Relaxed surfaces of NiZn2Ir2Ge2 (P4/mmm)

Miller indices refer to the conventional cell with roughly a = 2.9 Å, c = 11.5 Å. A slab's termination, or an adsorbate's site, needn't be the most stable one. Unless it was free, the lattice is the bulk crystal's, which may come from another functional.

A (001) slab (2 Ge, 2 Ir, 1 Ni and 2 Zn atoms), relaxed in r2SCAN:
7
Lattice="2.9717 0 0 0 2.9717 0 0 0 23.139" pbc="T T F"
Ge 1.486 1.486 7.048
Ir 0 0 8.618
Zn 1.486 1.486 10.218
Ni 0 0 11.569
Zn 1.486 1.486 12.921
Ir 0 0 14.521
Ge 1.486 1.486 16.091

A (001) slab with H added as an adsorbate (10 Ge, 1 H, 10 Ir, 5 Ni and 10 Zn atoms), relaxed in r2SCAN with the first 20 atoms held:
36
Lattice="2.9717 5.9434 0 -5.9434 2.9717 0 0 0 23.139" pbc="T T F"
Ge -1.486 1.486 5.798
Ge -4.458 4.458 5.798
Ge -1.486 4.458 5.798
Ge 1.486 4.458 5.798
Ge -1.486 7.429 5.798
Ir 0 0 7.368
Ir -2.972 2.972 7.368
Ir 0 2.972 7.368
Ir -2.972 5.943 7.368
Ir 0 5.943 7.368
Zn -1.486 1.486 8.968
Zn -4.458 4.458 8.968
Zn -1.486 4.458 8.968
Zn 1.486 4.458 8.968
Zn -1.486 7.429 8.968
Ni 0 0 10.319
Ni -2.972 2.972 10.319
Ni 0 2.972 10.319
Ni -2.972 5.943 10.319
Ni 0 5.943 10.319
Zn -1.476 1.483 11.681
Zn 1.483 4.448 11.682
Zn -4.458 4.458 11.654
Zn -1.496 4.46 11.682
Zn -1.483 7.439 11.682
Ir -2.963 2.965 13.297
Ir -0.009 2.978 13.297
Ir 0 5.943 13.264
Ir 2.965 5.934 13.297
Ir -2.965 5.952 13.297
Ge -4.458 4.457 14.609
Ge -1.534 1.487 14.89
Ge -1.437 4.456 14.89
Ge 1.487 4.506 14.889
Ge -1.488 7.381 14.89
H -4.458 4.457 16.141

A (001) slab with CO added as an adsorbate (1 C, 10 Ge, 10 Ir, 5 Ni, 1 O and 10 Zn atoms), relaxed in r2SCAN with the first 20 atoms held:
37
Lattice="2.9717 5.9434 0 -5.9434 2.9717 0 0 0 23.139" pbc="T T F"
Ge -1.486 1.486 5.798
Ge -4.458 4.458 5.798
Ge -1.486 4.458 5.798
Ge 1.486 4.458 5.798
Ge -1.486 7.429 5.798
Ir 0 0 7.368
Ir -2.972 2.972 7.368
Ir 0 2.972 7.368
Ir -2.972 5.943 7.368
Ir 0 5.943 7.368
Zn -1.486 1.486 8.968
Zn -4.458 4.458 8.968
Zn -1.486 4.458 8.968
Zn 1.486 4.458 8.968
Zn -1.486 7.429 8.968
Ni 0 0 10.319
Ni -2.972 2.972 10.319
Ni 0 2.972 10.319
Ni -2.972 5.943 10.319
Ni 0 5.943 10.319
Zn -1.505 1.459 11.678
Zn -4.459 4.443 11.655
Zn -1.486 4.457 11.658
Zn 1.487 4.473 11.654
Zn -1.467 7.456 11.678
Ir -0.04 2.968 13.228
Ir -2.932 5.947 13.225
Ir -2.964 2.967 13.328
Ir -0.008 5.948 13.328
Ir 0 0 13.356
Ge 1.478 4.397 14.623
Ge -4.449 4.522 14.624
Ge -1.506 1.54 14.936
Ge -1.486 4.458 14.921
Ge -1.47 7.374 14.935
C 1.478 2.973 16.284
O 1.467 2.973 17.442

A (001) slab with CO added as an adsorbate (1 C, 10 Ge, 10 Ir, 5 Ni, 1 O and 10 Zn atoms), relaxed in r2SCAN with the first 20 atoms held:
37
Lattice="2.9717 5.9434 0 -5.9434 2.9717 0 0 0 23.139" pbc="T T F"
Ge -1.486 1.486 5.798
Ge -4.458 4.458 5.798
Ge -1.486 4.458 5.798
Ge 1.486 4.458 5.798
Ge -1.486 7.429 5.798
Ir 0 0 7.368
Ir -2.972 2.972 7.368
Ir 0 2.972 7.368
Ir -2.972 5.943 7.368
Ir 0 5.943 7.368
Zn -1.486 1.486 8.968
Zn -4.458 4.458 8.968
Zn -1.486 4.458 8.968
Zn 1.486 4.458 8.968
Zn -1.486 7.429 8.968
Ni 0 0 10.319
Ni -2.972 2.972 10.319
Ni 0 2.972 10.319
Ni -2.972 5.943 10.319
Ni 0 5.943 10.319
Zn -4.458 4.458 11.634
Zn -1.481 1.465 11.677
Zn -1.491 4.478 11.677
Zn 1.465 4.452 11.677
Zn -1.465 7.434 11.677
Ir -2.931 2.938 13.295
Ir -0.041 3.006 13.295
Ir 0 5.943 13.334
Ir 2.938 5.902 13.295
Ir -2.938 5.984 13.295
Ge -4.458 4.458 14.397
Ge -1.521 1.485 14.933
Ge -1.451 4.458 14.933
Ge 1.485 4.493 14.933
Ge -1.485 7.394 14.933
C -4.458 4.458 16.519
O -4.458 4.458 17.647
